Relaxed structures: In0.1875Al0.8125Sb/In0.75Al0.25As0.75Sb0.25 on GaSb(110)

Each layer is strained to the substrate's lattice, and an alloy is one quasirandom cell.

A superlattice of the two layers (Al34As24In30Sb40), relaxed in r2SCAN:
128
Lattice="8.6394 0 0 0 12.218 0 0 0 35.0509" pbc="T T T"
In 0.016 0.128 1.058
Sb 2.213 10.638 1.097
Al 4.296 0.041 1.182
Sb 2.132 4.466 1.199
Sb 6.505 4.5 1.166
In 0.015 6.238 1.151
In 4.302 6.177 1.159
Sb 6.419 10.719 1.254
Sb 0.002 1.63 3.434
Sb 4.312 1.559 3.395
Al 6.462 3.118 3.428
Al 2.165 9.267 3.398
Al 2.172 3.116 3.465
Sb 4.316 7.736 3.48
Sb 0.001 7.759 3.487
Al 6.473 9.261 3.465
Al 0 0.077 5.583
Al 4.318 0.087 5.615
Sb 6.465 4.644 5.627
Sb 2.17 4.652 5.643
Al 4.318 6.187 5.621
Al 8.637 6.177 5.622
Sb 2.163 10.777 5.603
Sb 6.475 10.783 5.641
Sb 0 1.625 7.733
Sb 4.317 1.553 7.837
Al 2.175 3.112 7.821
Al 6.462 3.111 7.819
Sb 4.318 7.736 7.759
Sb 0 7.751 7.763
Al 2.168 9.265 7.806
Al 6.469 9.258 7.816
In 0 0.088 10.072
Al 4.317 0.067 10.066
Sb 2.156 4.472 10.094
Sb 6.482 4.472 10.099
In 0.001 6.2 10.085
In 4.318 6.193 10.086
Sb 2.237 10.661 10.085
Sb 6.399 10.669 10.067
Sb 4.321 1.531 12.307
Al 6.469 9.28 12.33
Sb 8.637 1.607 12.421
Al 2.177 3.087 12.354
Al 6.461 3.099 12.374
Sb 4.322 7.748 12.404
Sb 8.638 7.772 12.392
Al 2.171 9.278 12.374
Al 4.314 0.089 14.543
Sb 2.166 4.64 14.519
Al 0.009 6.174 14.511
Al 4.31 6.177 14.525
Sb 6.48 10.778 14.527
Al 0.005 0.089 14.588
Sb 6.473 4.644 14.563
Sb 2.16 10.766 14.603
Al 6.482 9.155 16.633
Sb 4.305 1.648 16.699
Sb 0.018 1.659 16.734
Sb 0.026 7.668 16.7
Sb 4.293 7.681 16.691
Al 2.165 3.201 16.773
Al 6.477 3.168 16.812
Al 2.157 9.255 16.819
Sb 6.484 10.573 18.832
As 6.476 4.445 18.909
As 2.164 4.458 18.883
In 4.324 5.999 18.941
As 2.154 10.566 18.906
In 8.636 5.989 18.962
In 0.087 12.185 18.97
In 4.23 12.186 18.957
In 2.141 2.928 21.065
In 6.502 2.904 21.087
As 0.018 7.481 21.148
As 4.308 7.569 21.058
In 6.51 9.025 21.143
In 2.136 9.089 21.127
As 0.022 1.366 21.197
As 4.299 1.397 21.171
As 2.042 4.575 23.11
As 6.594 4.597 23.136
Al 0.022 5.988 23.082
In 4.297 5.969 23.119
As 6.499 10.831 23.1
Al 4.305 12.082 23.103
As 2.143 10.75 23.246
Al 0.018 12.162 23.211
As 0.017 1.399 25.233
Sb 4.314 1.432 25.239
Sb 0.114 7.578 25.218
In 6.5 9.205 25.17
In 6.59 3.044 25.285
In 2.061 3.061 25.266
Sb 4.209 7.661 25.315
Al 2.14 9.309 25.293
As 2.127 10.553 27.442
In 0.094 0.008 27.488
As 2.143 4.451 27.524
As 6.502 4.467 27.517
Sb 6.497 10.611 27.548
In 0.01 6.021 27.571
In 4.315 5.982 27.555
In 4.208 12.163 27.606
As 0.029 1.386 29.74
In 6.506 2.919 29.678
In 2.138 2.955 29.707
As 4.304 7.557 29.672
In 2.133 9.086 29.678
As 4.294 1.424 29.796
As 0.024 7.476 29.773
In 6.511 9.005 29.811
As 6.59 4.597 31.738
Al 0.018 5.989 31.716
As 6.494 10.84 31.736
Al 4.309 12.087 31.711
Al 0.012 12.154 31.743
As 2.049 4.58 31.773
In 4.305 5.972 31.752
As 2.146 10.771 31.771
As 8.636 1.366 33.768
In 6.577 2.994 33.835
Sb 0.09 7.662 33.798
Al 2.15 9.323 33.797
Sb 4.326 1.346 33.916
In 2.065 2.977 33.861
Sb 4.233 7.724 33.902
In 6.495 9.316 33.882
